Relaxed structures from a DFT study of In on Si's site at the C core of the basal 90° Shockley partial in SiC (P63mc)

They can include metastable forms and reference structures, such as a clean host or a free molecule. Learned potentials proposed many of the starting structures, and made any amorphous part.

The defect in the dipole's cell (C448InSi447, charge -1), relaxed in r2SCAN:
896
Lattice="19.5527 -20.1928 -1.5565 17.7566 20.1928 1.5522 0 0 12.3107" pbc="T T T"
C 14.091 -10.478 -0.202
Si 8.973 -2.386 -0.185
C 8.888 -5.503 -0.063
C 17.581 -17.968 -0.014
Si 19.373 -17.346 -0.012
C 19.462 -15.46 -0.015
Si 15.939 -14.791 -0.011
Si 21.247 -14.826 -0.013
C 15.97 -12.905 -0.01
C 21.297 -12.926 -0.016
Si 14.186 -12.29 -0.042
Si 19.524 -12.291 -0.012
Si 24.857 -12.31 -0.02
C 19.567 -10.398 -0.031
C 24.874 -10.399 -0.015
Si 12.408 -9.801 -0.048
Si 17.786 -9.777 -0.01
Si 23.092 -9.757 -0.014
Si 28.436 -9.761 -0.016
C 12.411 -7.915 -0.023
C 17.725 -7.872 -0.006
C 23.08 -7.844 -0.01
C 28.444 -7.832 -0.009
Si 8.883 -7.354 -0.035
Si 14.168 -7.239 -0.015
Si 19.489 -7.241 -0.009
Si 24.859 -7.198 -0.009
Si 30.236 -7.206 -0.017
C 14.116 -5.362 -0.028
C 19.441 -5.346 -0.008
C 24.832 -5.286 -0.003
C 30.262 -5.29 -0.021
Si 10.646 -4.887 -0.019
Si 5.409 -4.813 -0.021
Si 15.873 -4.735 -0.006
Si 21.203 -4.705 -0.01
Si 32.082 -4.69 -0.011
Si 26.62 -4.619 0.031
C 10.652 -3.053 -0.01
C 5.49 -2.926 -0.019
C 15.774 -2.842 0
C 21.089 -2.808 -0.012
C 32.165 -2.786 -0.016
Si 3.79 -2.238 0.01
Si 13.986 -2.248 0.001
Si 19.268 -2.191 -0.007
Si 24.642 -2.116 0.012
Si 30.376 -2.109 -0.029
C 13.784 -0.358 0.026
C 19.056 -0.306 -0.004
C 36.012 -0.306 -0.006
C 26.565 -2.685 0.092
C 4.054 -0.346 0.071
Si 5.932 0.243 0.122
Si 11.99 0.232 0.071
Si 27.168 0.534 0.372
Si 9.404 0.205 1.202
C 8.07 -3.027 1.363
Si 25.077 0.533 1.404
C 8.968 2.097 1.413
C 20.234 -17.984 1.533
C 22.124 -15.469 1.529
C 16.811 -15.436 1.527
Si 23.922 -14.852 1.521
Si 18.598 -14.822 1.527
C 13.325 -12.884 1.528
C 18.656 -12.949 1.527
C 23.961 -12.941 1.521
Si 16.895 -12.295 1.527
Si 22.185 -12.297 1.525
C 17.09 -10.476 1.527
C 11.547 -10.408 1.526
C 22.207 -10.396 1.527
C 27.545 -10.408 1.522
Si 9.774 -9.808 1.523
In 15.088 -9.776 1.527
Si 20.422 -9.766 1.528
Si 25.765 -9.755 1.525
C 9.762 -7.942 1.511
C 20.397 -7.862 1.529
C 25.765 -7.832 1.529
C 15.059 -7.656 1.525
Si 11.535 -7.331 1.525
Si 16.827 -7.212 1.528
Si 22.168 -7.226 1.529
Si 27.55 -7.188 1.534
C 6.255 -5.456 1.515
C 11.509 -5.462 1.529
C 16.794 -5.326 1.531
C 22.122 -5.329 1.531
C 27.559 -5.269 1.547
Si 8.03 -4.878 1.457
Si 13.24 -4.774 1.529
Si 18.537 -4.706 1.532
Si 23.893 -4.676 1.534
Si 29.386 -4.657 1.532
C 2.889 -2.872 1.541
C 13.164 -2.882 1.541
C 18.422 -2.814 1.534
C 23.777 -2.781 1.536
C 29.456 -2.761 1.533
Si 6.372 -2.358 1.526
Si 11.394 -2.307 1.526
Si 16.612 -2.209 1.541
Si 21.939 -2.174 1.533
Si 33.119 -2.174 1.527
C 21.691 -0.291 1.531
C 33.362 -0.284 1.501
Si 19.892 0.331 1.54
Si 35.163 0.336 1.524
Si 29.927 0.393 1.524
C 14.382 2.183 1.55
C 19.724 2.224 1.542
Si 5.183 2.797 1.544
Si 10.752 2.759 1.515
Si 16.153 2.824 1.546
Si 21.468 2.866 1.54
Si 31.859 2.893 1.544
C 5.251 4.697 1.535
C 10.688 4.662 1.53
C 16.067 4.715 1.542
C 21.394 4.75 1.545
C 31.92 4.775 1.541
Si 7.058 5.308 1.508
Si 12.47 5.317 1.539
Si 17.838 5.357 1.543
Si 28.426 5.457 1.547
C 7.082 7.23 1.526
C 12.445 7.228 1.54
C 17.797 7.252 1.543
C 23.115 7.283 1.548
C 28.423 7.32 1.542
Si 10.656 7.855 1.537
Si 16.013 7.871 1.543
Si 21.34 7.888 1.545
Si 26.651 7.916 1.548
C 10.661 9.773 1.541
C 16.006 9.765 1.544
C 21.325 9.766 1.543
C 26.636 9.777 1.538
Si 14.23 10.403 1.544
Si 19.556 10.396 1.544
Si 24.864 10.383 1.541
C 14.252 12.308 1.547
C 19.57 12.287 1.544
C 24.862 12.251 1.535
Si 16.04 12.929 1.547
Si 21.346 12.899 1.542
C 16.096 14.823 1.549
C 21.388 14.781 1.543
Si 17.892 15.449 1.549
Si 27.662 -2.094 1.608
C 11.153 -0.416 1.592
C 1.345 -0.319 1.55
C 16.392 -0.322 1.558
Si 3.152 0.302 1.567
Si 14.57 0.289 1.583
C 3.355 2.193 1.55
C 30.083 2.284 1.558
C 24.909 2.385 1.552
Si 26.662 2.99 1.602
C 26.663 4.844 1.573
Si 23.146 5.404 1.551
C 18.006 17.345 1.555
Si 16.257 17.994 1.552
C 28.156 -0.242 1.737
C 6.744 -0.522 1.758
C 8.276 -0.526 2.471
Si 8.808 -2.358 2.905
Si 8.883 -7.341 3.045
C 8.877 -5.479 3.02
Si 10.619 -4.832 3.049
Si 24.683 -2.12 3.045
C 30.821 -0.252 3.014
C 24.408 -0.238 3.001
Si 22.552 0.36 3.049
Si 7.942 2.72 2.971
C 7.956 4.643 3.026
C 17.576 -17.968 3.066
Si 19.369 -17.345 3.071
C 19.459 -15.459 3.071
Si 15.95 -14.778 3.066
Si 21.245 -14.825 3.067
C 15.977 -12.898 3.065
C 21.296 -12.925 3.067
Si 14.189 -12.292 3.098
Si 19.523 -12.291 3.066
Si 24.859 -12.312 3.058
C 19.567 -10.398 3.087
C 24.876 -10.4 3.064
Si 12.41 -9.806 3.098
Si 17.785 -9.778 3.066
Si 23.092 -9.757 3.067
Si 28.435 -9.76 3.064
C 12.418 -7.926 3.063
C 17.723 -7.873 3.063
C 23.081 -7.845 3.068
C 28.444 -7.831 3.074
Si 14.17 -7.24 3.065
Si 19.488 -7.242 3.067
Si 24.86 -7.2 3.068
Si 30.236 -7.206 3.075
C 14.12 -5.363 3.083
C 19.439 -5.347 3.071
C 24.834 -5.289 3.069
C 30.264 -5.29 3.084
Si 5.409 -4.818 3.064
Si 15.873 -4.733 3.07
Si 21.201 -4.707 3.071
Si 32.089 -4.698 3.074
Si 26.623 -4.621 3.076
C 5.495 -2.94 3.072
C 10.574 -2.933 3.056
C 15.77 -2.838 3.078
C 21.083 -2.813 3.071
C 32.184 -2.804 3.078
C 26.573 -2.689 3.078
Si 3.785 -2.248 3.08
Si 13.977 -2.241 3.087
Si 19.266 -2.193 3.076
Si 30.414 -2.113 3.07
C 3.972 -0.35 3.11
C 13.698 -0.357 3.14
C 19.046 -0.308 3.074
C 36.002 -0.304 3.075
Si 5.765 0.24 3.146
Si 0.505 0.32 3.093
Si 17.246 0.315 3.086
Si 32.565 0.36 3.052
C 6.069 2.131 3.067
C 11.662 2.124 3.086
C 17.07 2.209 3.082
C 22.353 2.247 3.081
C 32.712 2.251 3.076
C 27.526 2.374 3.149
Si 2.488 2.829 3.092
Si 13.453 2.785 3.089
Si 18.824 2.845 3.079
Si 24.07 2.93 3.101
Si 34.486 2.871 3.076
Si 29.277 2.998 3.093
C 13.377 4.684 3.08
C 18.74 4.733 3.081
C 24.029 4.801 3.101
C 29.299 4.847 3.082
Si 9.759 5.28 3.065
Si 15.157 5.337 3.082
Si 20.5 5.375 3.083
Si 25.782 5.445 3.107
Si 31.07 5.439 3.081
C 9.761 7.209 3.075
C 15.122 7.24 3.082
C 20.461 7.263 3.083
C 25.767 7.31 3.091
Si 7.981 7.863 3.069
Si 13.334 7.861 3.082
Si 18.682 7.879 3.082
Si 23.993 7.904 3.086
Si 29.314 7.923 3.082
C 13.333 9.768 3.083
C 18.67 9.766 3.082
C 23.977 9.77 3.08
Si 11.554 10.419 3.081
Si 16.898 10.4 3.083
Si 22.209 10.391 3.081
C 11.57 12.343 3.085
C 16.918 12.297 3.084
C 22.214 12.271 3.08
Si 18.699 12.918 3.084
Si 23.99 12.868 3.073
Si 13.367 12.951 3.084
C 18.753 14.807 3.087
C 13.413 14.85 3.085
Si 20.539 15.427 3.084
Si 15.223 15.467 3.087
C 15.33 17.364 3.088
Si 18.912 17.979 3.094
Si 11.82 0.223 3.187
C 14.093 -10.481 3.256
Si 27.876 0.562 3.444
Si 8.338 0.214 4.293
C 8.056 -3.006 4.496
Si 29.971 0.537 4.472
C 8.796 2.083 4.503
C 20.233 -17.983 4.609
Si 22.039 -17.36 4.611
C 22.123 -15.466 4.605
C 16.805 -15.437 4.606
Si 18.584 -14.809 4.605
Si 23.922 -14.849 4.597
C 13.305 -12.926 4.629
C 18.626 -12.914 4.605
C 23.961 -12.939 4.598
Si 16.854 -12.276 4.602
Si 22.185 -12.295 4.604
C 11.507 -10.414 4.626
C 16.86 -10.394 4.603
C 22.211 -10.394 4.612
C 27.544 -10.41 4.6
Si 9.754 -9.81 4.609
Si 15.062 -9.785 4.633
Si 20.43 -9.762 4.613
Si 25.765 -9.754 4.604
C 9.759 -7.944 4.586
C 15.057 -7.889 4.602
C 20.399 -7.858 4.608
C 25.764 -7.83 4.608
Si 11.529 -7.324 4.588
Si 16.82 -7.263 4.6
Si 22.172 -7.223 4.608
Si 27.546 -7.179 4.613
C 6.255 -5.462 4.597
C 11.503 -5.453 4.585
C 16.77 -5.369 4.607
C 22.129 -5.324 4.609
C 27.537 -5.244 4.625
Si 8.02 -4.869 4.556
Si 13.241 -4.779 4.611
Si 18.524 -4.726 4.608
Si 23.904 -4.669 4.607
Si 29.34 -4.605 4.609
C 2.891 -2.866 4.621
C 13.176 -2.9 4.619
C 18.411 -2.83 4.612
C 23.811 -2.766 4.599
C 29.339 -2.632 4.605
Si 11.411 -2.358 4.628
Si 6.376 -2.299 4.608
Si 16.61 -2.212 4.617
Si 21.95 -2.172 4.603
Si 33.129 -2.175 4.609
C 1.36 -0.319 4.641
C 16.405 -0.324 4.625
C 21.692 -0.291 4.58
C 33.362 -0.285 4.606
Si 14.595 0.291 4.641
Si 19.891 0.331 4.603
Si 35.16 0.337 4.617
Si 25.117 0.386 4.6
C 3.369 2.187 4.635
C 14.398 2.185 4.623
C 19.719 2.223 4.618
C 24.956 2.284 4.632
C 30.141 2.386 4.621
Si 10.683 2.686 4.599
Si 5.203 2.782 4.628
Si 16.161 2.827 4.621
Si 21.462 2.866 4.618
Si 31.892 2.936 4.617
C 10.655 4.621 4.61
C 5.258 4.687 4.615
C 16.072 4.717 4.62
C 21.392 4.752 4.621
C 26.66 4.831 4.649
C 31.94 4.804 4.62
Si 7.065 5.295 4.588
Si 12.453 5.297 4.616
Si 17.84 5.358 4.62
Si 23.14 5.417 4.627
Si 28.426 5.446 4.631
C 7.085 7.222 4.604
C 12.437 7.217 4.618
C 17.798 7.253 4.621
C 23.111 7.29 4.624
C 28.423 7.313 4.624
Si 10.654 7.855 4.614
Si 16.014 7.871 4.62
Si 21.338 7.891 4.622
Si 26.651 7.915 4.627
C 10.66 9.773 4.619
C 16.006 9.766 4.621
C 21.323 9.767 4.62
C 26.635 9.775 4.616
Si 14.23 10.405 4.621
Si 19.555 10.397 4.621
Si 24.865 10.384 4.617
C 14.252 12.311 4.623
C 19.569 12.287 4.622
C 24.863 12.255 4.612
Si 16.04 12.93 4.623
Si 21.345 12.898 4.62
C 16.096 14.824 4.625
C 21.387 14.779 4.621
Si 17.892 15.451 4.626
C 18.004 17.348 4.632
Si 16.254 17.994 4.63
Si 27.38 -2.065 4.674
C 6.592 -0.402 4.687
Si 3.18 0.297 4.667
Si 26.668 2.972 4.676
C 11.021 -0.529 4.837
C 26.892 -0.235 4.799
C 9.479 -0.552 5.514
Si 8.972 -2.385 5.971
C 17.581 -17.967 6.141
Si 19.371 -17.342 6.146
C 19.457 -15.45 6.145
Si 15.938 -14.795 6.143
Si 21.244 -14.823 6.144
C 15.968 -12.906 6.144
C 21.288 -12.921 6.142
Si 14.198 -12.278 6.148
Si 19.512 -12.286 6.142
Si 24.858 -12.309 6.136
C 19.527 -10.395 6.145
C 24.876 -10.398 6.144
Si 12.421 -9.795 6.146
Si 17.742 -9.766 6.14
Si 23.094 -9.755 6.146
Si 28.437 -9.761 6.139
C 12.408 -7.917 6.137
C 17.722 -7.871 6.144
C 23.081 -7.844 6.147
C 28.445 -7.831 6.146
Si 8.88 -7.353 6.12
Si 14.17 -7.283 6.14
Si 19.489 -7.242 6.145
Si 24.86 -7.198 6.147
Si 30.236 -7.206 6.138
C 8.885 -5.503 6.093
C 14.126 -5.4 6.148
C 19.437 -5.349 6.147
C 30.262 -5.289 6.134
Si 10.641 -4.886 6.136
Si 5.408 -4.813 6.134
Si 15.872 -4.748 6.147
Si 21.2 -4.707 6.146
Si 32.083 -4.69 6.144
C 10.649 -3.053 6.147
C 5.489 -2.926 6.136
C 21.086 -2.81 6.144
C 32.165 -2.786 6.139
Si 19.265 -2.197 6.15
Si 30.377 -2.109 6.126
C 24.232 -0.262 6.104
C 36.012 -0.306 6.15
C 30.643 -0.22 6.079
Si 22.489 0.351 6.13
Si 32.498 0.369 6.124
C 11.689 2.125 6.142
Si 7.953 2.723 6.091
C 7.959 4.646 6.125
Si 9.76 5.284 6.144
Si 7.981 7.863 6.147
C 14.198 -10.404 6.173
C 24.832 -5.286 6.152
Si 26.62 -4.619 6.187
C 15.772 -2.852 6.155
C 26.565 -2.685 6.247
Si 3.79 -2.238 6.166
Si 13.987 -2.247 6.16
Si 24.642 -2.116 6.168
C 13.784 -0.358 6.184
C 4.054 -0.346 6.226
C 19.055 -0.31 6.153
Si 11.99 0.231 6.226
Si 0.5 0.321 6.168
Si 17.241 0.314 6.167
C 6.1 2.14 6.184
C 17.068 2.208 6.163
C 22.344 2.246 6.152
C 27.511 2.348 6.228
C 32.7 2.252 6.155
Si 13.465 2.797 6.153
Si 18.824 2.843 6.159
Si 24.065 2.933 6.155
Si 29.266 2.94 6.176
Si 34.482 2.868 6.157
C 13.382 4.691 6.155
C 18.74 4.731 6.16
C 24.025 4.802 6.159
C 29.285 4.807 6.17
Si 15.16 5.34 6.157
Si 20.5 5.374 6.161
Si 25.781 5.442 6.181
Si 31.057 5.409 6.169
C 9.762 7.212 6.152
C 15.124 7.242 6.158
C 20.461 7.262 6.16
C 25.764 7.308 6.167
Si 13.335 7.86 6.156
Si 18.682 7.879 6.16
Si 23.991 7.903 6.163
Si 29.303 7.916 6.167
C 13.335 9.766 6.158
C 18.669 9.766 6.16
C 23.976 9.77 6.157
Si 11.557 10.415 6.158
Si 16.897 10.4 6.16
Si 22.208 10.39 6.158
C 11.576 12.332 6.163
C 16.917 12.298 6.162
C 22.214 12.27 6.158
Si 13.37 12.948 6.164
Si 18.699 12.919 6.161
Si 23.989 12.865 6.152
C 13.419 14.847 6.167
C 18.753 14.809 6.164
Si 20.539 15.43 6.163
Si 15.226 15.465 6.166
C 15.336 17.362 6.169
Si 18.914 17.979 6.175
Si 5.932 0.243 6.278
Si 27.168 0.534 6.527
Si 9.405 0.205 7.357
C 8.068 -3.027 7.518
Si 8.027 -4.877 7.612
Si 25.077 0.533 7.56
C 8.968 2.097 7.569
C 20.233 -17.981 7.688
C 22.122 -15.466 7.684
C 16.807 -15.435 7.682
Si 23.921 -14.85 7.677
Si 18.584 -14.807 7.682
C 13.319 -12.893 7.683
C 18.624 -12.912 7.682
C 23.958 -12.939 7.676
Si 16.853 -12.279 7.682
Si 22.181 -12.294 7.68
C 11.535 -10.415 7.681
C 16.862 -10.396 7.682
C 22.198 -10.393 7.682
C 27.547 -10.408 7.678
Si 9.762 -9.81 7.679
Si 15.079 -9.779 7.682
Si 20.41 -9.762 7.683
Si 25.768 -9.754 7.68
C 9.759 -7.943 7.666
C 15.062 -7.89 7.681
C 20.394 -7.861 7.685
C 25.767 -7.831 7.685
Si 11.528 -7.327 7.681
Si 16.823 -7.258 7.684
Si 22.168 -7.226 7.685
Si 27.551 -7.188 7.69
C 6.253 -5.455 7.671
C 11.505 -5.462 7.684
C 16.771 -5.369 7.687
C 22.12 -5.33 7.687
C 27.559 -5.268 7.702
Si 13.24 -4.785 7.684
Si 18.525 -4.727 7.687
Si 23.892 -4.676 7.689
Si 29.386 -4.657 7.688
C 2.889 -2.872 7.697
C 13.165 -2.89 7.696
C 18.412 -2.831 7.689
C 23.776 -2.781 7.691
C 29.456 -2.761 7.688
Si 6.371 -2.358 7.681
Si 11.394 -2.309 7.681
Si 16.608 -2.216 7.696
Si 21.938 -2.175 7.688
Si 33.119 -2.175 7.682
C 11.154 -0.417 7.748
C 1.345 -0.319 7.707
C 16.391 -0.327 7.713
C 21.692 -0.292 7.686
C 33.362 -0.285 7.655
Si 3.152 0.302 7.723
Si 14.571 0.291 7.738
Si 19.892 0.329 7.695
Si 35.163 0.336 7.679
Si 29.927 0.391 7.679
C 3.355 2.193 7.707
C 14.382 2.184 7.705
C 19.724 2.222 7.697
C 30.083 2.282 7.713
C 24.908 2.384 7.707
Si 5.183 2.797 7.7
Si 10.753 2.759 7.67
Si 16.154 2.825 7.701
Si 21.468 2.866 7.695
Si 31.86 2.887 7.701
C 5.252 4.697 7.691
C 10.689 4.662 7.686
C 16.067 4.716 7.698
C 21.394 4.75 7.7
C 26.66 4.842 7.729
C 31.922 4.766 7.702
Si 7.058 5.308 7.664
Si 12.47 5.317 7.694
Si 17.838 5.357 7.698
Si 23.145 5.404 7.706
Si 28.422 5.453 7.704
C 7.082 7.23 7.682
C 12.445 7.228 7.696
C 17.797 7.252 7.698
C 23.114 7.282 7.702
C 28.414 7.315 7.702
Si 10.657 7.855 7.693
Si 16.013 7.871 7.698
Si 21.339 7.888 7.699
Si 26.643 7.914 7.705
C 10.661 9.773 7.697
C 16.006 9.765 7.699
C 21.323 9.766 7.697
C 26.622 9.775 7.7
Si 14.23 10.403 7.699
Si 19.555 10.396 7.698
Si 24.856 10.383 7.698
C 14.252 12.309 7.702
C 19.569 12.287 7.699
C 24.86 12.251 7.691
Si 16.04 12.929 7.702
Si 21.345 12.899 7.697
C 16.096 14.823 7.704
C 21.388 14.781 7.698
Si 17.892 15.449 7.704
C 18.006 17.345 7.71
Si 16.257 17.994 7.707
Si 27.662 -2.094 7.763
Si 26.661 2.988 7.758
C 6.744 -0.522 7.913
C 28.156 -0.243 7.892
C 8.275 -0.526 8.626
Si 8.806 -2.357 9.06
Si 7.942 2.72 9.127
C 17.576 -17.967 9.221
Si 19.367 -17.341 9.224
C 19.454 -15.449 9.222
Si 15.948 -14.782 9.223
Si 21.242 -14.822 9.221
C 15.975 -12.899 9.222
C 21.286 -12.92 9.219
Si 14.201 -12.28 9.219
Si 19.511 -12.286 9.222
Si 24.86 -12.311 9.212
C 14.201 -10.407 9.192
C 19.527 -10.395 9.221
C 24.877 -10.399 9.216
Si 12.424 -9.8 9.215
Si 17.741 -9.768 9.226
Si 23.094 -9.756 9.218
Si 28.437 -9.76 9.22
C 12.414 -7.927 9.213
C 17.721 -7.873 9.223
C 23.082 -7.844 9.222
C 28.445 -7.831 9.229
Si 8.88 -7.34 9.2
Si 14.172 -7.284 9.221
Si 19.488 -7.243 9.224
Si 24.861 -7.199 9.223
Si 30.236 -7.206 9.231
C 8.874 -5.479 9.174
C 14.129 -5.401 9.218
C 19.435 -5.35 9.226
C 24.834 -5.289 9.224
C 30.264 -5.29 9.239
Si 5.409 -4.818 9.22
Si 10.615 -4.831 9.204
Si 15.872 -4.746 9.227
Si 21.198 -4.708 9.226
Si 32.089 -4.698 9.23
Si 26.623 -4.621 9.231
C 5.495 -2.94 9.228
C 10.571 -2.933 9.21
C 15.769 -2.848 9.233
C 21.08 -2.815 9.226
C 32.185 -2.805 9.234
C 26.573 -2.689 9.234
Si 3.785 -2.248 9.236
Si 13.978 -2.24 9.238
Si 19.262 -2.199 9.229
Si 24.682 -2.12 9.2
Si 30.414 -2.114 9.225
C 19.045 -0.312 9.228
C 30.821 -0.254 9.17
C 36.002 -0.304 9.23
C 24.408 -0.238 9.157
Si 0.504 0.321 9.248
Si 17.246 0.314 9.24
Si 22.552 0.36 9.204
Si 32.565 0.356 9.207
C 6.07 2.131 9.222
C 11.662 2.124 9.241
C 17.07 2.208 9.237
C 22.352 2.247 9.236
C 32.713 2.245 9.231
Si 2.488 2.831 9.248
Si 13.453 2.785 9.245
Si 18.824 2.845 9.234
Si 34.486 2.87 9.231
Si 29.276 2.994 9.248
C 7.956 4.643 9.181
C 13.377 4.684 9.236
C 18.74 4.733 9.236
C 29.297 4.843 9.238
Si 9.76 5.28 9.22
Si 15.157 5.337 9.237
Si 20.5 5.375 9.238
Si 31.069 5.43 9.237
C 9.761 7.209 9.23
C 15.122 7.241 9.237
C 20.461 7.263 9.238
C 25.76 7.308 9.246
Si 7.982 7.864 9.224
Si 13.334 7.861 9.237
Si 18.682 7.879 9.237
Si 23.988 7.903 9.241
Si 29.304 7.914 9.237
C 13.333 9.768 9.238
C 18.67 9.766 9.237
C 23.969 9.769 9.235
Si 11.555 10.419 9.236
Si 16.898 10.4 9.238
Si 22.204 10.391 9.236
C 11.57 12.343 9.24
C 16.918 12.297 9.24
C 22.212 12.271 9.235
Si 18.699 12.918 9.239
Si 23.987 12.869 9.229
Si 13.367 12.951 9.239
C 18.753 14.807 9.242
C 13.413 14.85 9.24
Si 20.539 15.427 9.24
Si 15.223 15.466 9.243
C 15.33 17.364 9.244
C 3.973 -0.35 9.265
C 13.7 -0.357 9.293
Si 5.766 0.24 9.301
Si 11.82 0.223 9.342
C 27.525 2.372 9.304
Si 24.069 2.929 9.256
C 24.026 4.799 9.256
Si 25.779 5.443 9.262
Si 18.912 17.979 9.25
Si 27.875 0.561 9.599
Si 8.338 0.214 10.448
Si 29.97 0.536 10.627
C 13.305 -12.926 10.739
C 11.507 -10.414 10.735
Si 9.754 -9.81 10.743
Si 15.062 -9.785 10.732
C 9.759 -7.944 10.737
Si 11.529 -7.323 10.745
C 11.503 -5.454 10.734
Si 8.02 -4.869 10.712
C 8.056 -3.006 10.651
C 21.692 -0.291 10.735
C 8.796 2.083 10.658
Si 7.065 5.295 10.743
C 20.233 -17.983 10.76
Si 22.039 -17.36 10.765
C 22.123 -15.466 10.757
C 16.805 -15.437 10.761
Si 18.584 -14.809 10.763
Si 23.921 -14.849 10.751
C 18.626 -12.914 10.762
C 23.961 -12.939 10.75
Si 16.854 -12.276 10.766
Si 22.185 -12.295 10.756
C 16.86 -10.394 10.765
C 22.211 -10.394 10.752
C 27.544 -10.41 10.755
Si 20.43 -9.762 10.753
Si 25.765 -9.754 10.757
C 15.057 -7.889 10.761
C 20.399 -7.858 10.76
C 25.764 -7.83 10.763
Si 16.82 -7.262 10.767
Si 22.172 -7.223 10.762
Si 27.546 -7.179 10.768
C 6.255 -5.462 10.752
C 16.77 -5.369 10.766
C 22.129 -5.324 10.763
C 27.537 -5.245 10.781
Si 13.241 -4.779 10.75
Si 18.524 -4.726 10.767
Si 23.904 -4.669 10.762
Si 29.34 -4.605 10.764
C 2.891 -2.866 10.776
C 13.175 -2.9 10.762
C 18.411 -2.83 10.769
C 23.811 -2.766 10.754
C 29.339 -2.633 10.76
Si 11.411 -2.358 10.78
Si 6.376 -2.299 10.764
Si 16.611 -2.212 10.771
Si 21.95 -2.172 10.758
Si 33.13 -2.176 10.765
Si 27.38 -2.066 10.829
C 6.592 -0.402 10.843
C 1.361 -0.319 10.795
C 16.405 -0.324 10.778
C 33.362 -0.286 10.763
Si 3.18 0.297 10.822
Si 14.595 0.291 10.795
Si 19.891 0.331 10.756
Si 35.16 0.337 10.772
Si 25.117 0.385 10.755
C 3.369 2.187 10.789
C 14.398 2.185 10.778
C 19.719 2.223 10.771
C 24.955 2.283 10.788
C 30.141 2.384 10.776
Si 10.683 2.686 10.754
Si 5.203 2.782 10.782
Si 16.161 2.827 10.776
Si 21.461 2.866 10.773
Si 31.894 2.929 10.771
Si 26.667 2.97 10.831
C 10.656 4.621 10.765
C 5.259 4.687 10.77
C 16.072 4.717 10.775
C 21.391 4.752 10.777
C 26.657 4.829 10.804
C 31.942 4.795 10.77
Si 12.453 5.297 10.771
Si 17.84 5.358 10.775
Si 23.139 5.416 10.783
Si 28.422 5.443 10.785
C 7.085 7.222 10.759
C 12.437 7.217 10.773
C 17.799 7.253 10.776
C 23.11 7.29 10.78
C 28.413 7.308 10.775
Si 10.655 7.855 10.77
Si 16.014 7.871 10.775
Si 21.337 7.891 10.778
Si 26.644 7.913 10.78
C 10.661 9.773 10.774
C 16.007 9.766 10.776
C 21.321 9.768 10.776
C 26.622 9.773 10.765
Si 14.23 10.405 10.776
Si 19.554 10.397 10.777
Si 24.857 10.384 10.769
C 14.252 12.311 10.778
C 19.568 12.287 10.778
C 24.861 12.255 10.766
Si 16.04 12.93 10.779
Si 21.344 12.898 10.776
C 16.096 14.824 10.781
C 21.387 14.779 10.777
Si 17.892 15.451 10.782
C 18.004 17.348 10.788
Si 16.254 17.994 10.785
C 11.021 -0.529 10.992
C 26.892 -0.236 10.954
C 9.48 -0.552 11.669
C 30.643 -0.22 12.235
Si 7.953 2.723 12.246
C 24.232 -0.262 12.259
Si 0.5 0.321 12.321
Si 17.241 0.315 12.32
Si 22.488 0.351 12.285
Si 32.498 0.369 12.28
C 6.1 2.14 12.339
C 11.689 2.125 12.297
C 17.067 2.208 12.317
C 22.344 2.246 12.307
C 32.7 2.252 12.311
Si 13.465 2.797 12.308
Si 18.824 2.843 12.314
Si 24.064 2.933 12.31
Si 29.265 2.94 12.331
Si 34.482 2.868 12.313
C 7.96 4.646 12.28
C 13.382 4.691 12.311
C 18.74 4.731 12.315
C 24.025 4.802 12.315
C 29.285 4.807 12.322
Si 9.76 5.284 12.299
Si 15.16 5.34 12.312
Si 20.5 5.374 12.316
Si 25.781 5.442 12.336
Si 31.057 5.409 12.305
C 9.762 7.211 12.307
C 15.124 7.242 12.313
C 20.461 7.263 12.317
C 25.764 7.308 12.323
Si 7.981 7.863 12.301
Si 13.335 7.86 12.311
Si 18.682 7.879 12.316
Si 23.991 7.903 12.319
Si 29.303 7.916 12.307
C 13.335 9.766 12.313
C 18.669 9.766 12.316
C 23.976 9.77 12.313
Si 11.557 10.415 12.314
Si 16.897 10.4 12.316
Si 22.208 10.39 12.314
C 11.576 12.332 12.318
C 16.917 12.298 12.317
C 22.214 12.27 12.313
Si 13.37 12.948 12.319
Si 18.699 12.919 12.317
Si 23.989 12.865 12.308
C 13.419 14.846 12.323
C 18.753 14.809 12.319
Si 20.539 15.43 12.318
Si 15.226 15.465 12.321
C 15.336 17.362 12.324
Si 18.914 17.979 12.33
C 27.511 2.348 12.383
